Relaxed surfaces of Be2GeS4 (I-42m)

Miller indices refer to the conventional cell with roughly a = 5.0 Å, c = 9.8 Å. A slab's termination, or an adsorbate's site, needn't be the most stable one. Unless it was free, the lattice is the bulk crystal's, which may come from another functional.

A (101) slab (8 Be, 4 Ge and 16 S atoms), relaxed in r2SCAN+rVV10:
28
Lattice="4.9799 0 0 -2.49 5.4964 0 0 0 30.6665" pbc="T T F"
S 1.17 4.935 6.938
S 1.294 1.734 8.049
Be 0.249 3.495 7.988
Ge 4.912 0.042 8.598
S -1.285 3.799 9.261
Be 2.475 2.157 9.788
S 3.701 0.569 10.397
S 1.188 2.691 11.389
Be -0.008 1.06 12.009
S -1.207 4.961 12.541
Ge 2.484 3.244 13.109
S 3.767 1.527 13.689
Be -0.009 5.427 14.225
S 1.194 3.791 14.833
S 1.194 0.434 15.834
Be 2.48 4.294 16.441
S -1.213 2.697 16.977
Ge 2.484 0.981 17.557
S 1.283 4.76 18.126
Be -0.008 3.164 18.658
S 1.188 1.534 19.277
S -1.279 3.656 20.27
Be 2.475 2.068 20.878
S 3.695 0.426 21.405
Ge -0.068 4.183 22.069
S 1.294 2.491 22.617
Be 0.249 0.73 22.678
S -1.32 4.786 23.729

A (100) slab (10 Be, 5 Ge and 20 S atoms), relaxed in r2SCAN+rVV10:
35
Lattice="4.9799 0 0 0 9.8 0 0 0 26.4357" pbc="T T F"
S 1.209 3.563 6.944
S 3.771 6.237 6.944
Ge 2.49 4.9 8.064
Be 0.281 2.813 8.543
Be 4.699 6.987 8.543
S 1.312 1.243 9.404
S 3.667 8.557 9.404
S 3.71 3.635 9.528
S 1.27 6.165 9.528
Ge 0 0 10.717
Be 2.507 2.43 10.733
Be 2.473 7.37 10.733
S 1.203 3.617 11.933
S 3.776 6.183 11.933
S 3.701 1.262 12.016
S 1.279 8.538 12.016
Be 0 2.45 13.218
Ge 2.49 4.9 13.218
Be 0 7.35 13.218
S 1.279 1.262 14.42
S 3.701 8.538 14.42
S 3.776 3.617 14.503
S 1.203 6.183 14.503
Ge 0 0 15.719
Be 2.473 2.43 15.703
Be 2.507 7.37 15.703
S 1.27 3.635 16.908
S 3.71 6.165 16.908
S 3.667 1.243 17.032
S 1.312 8.557 17.032
Be 4.699 2.813 17.893
Be 0.281 6.987 17.893
Ge 2.49 4.9 18.372
S 3.771 3.563 19.491
S 1.209 6.237 19.491
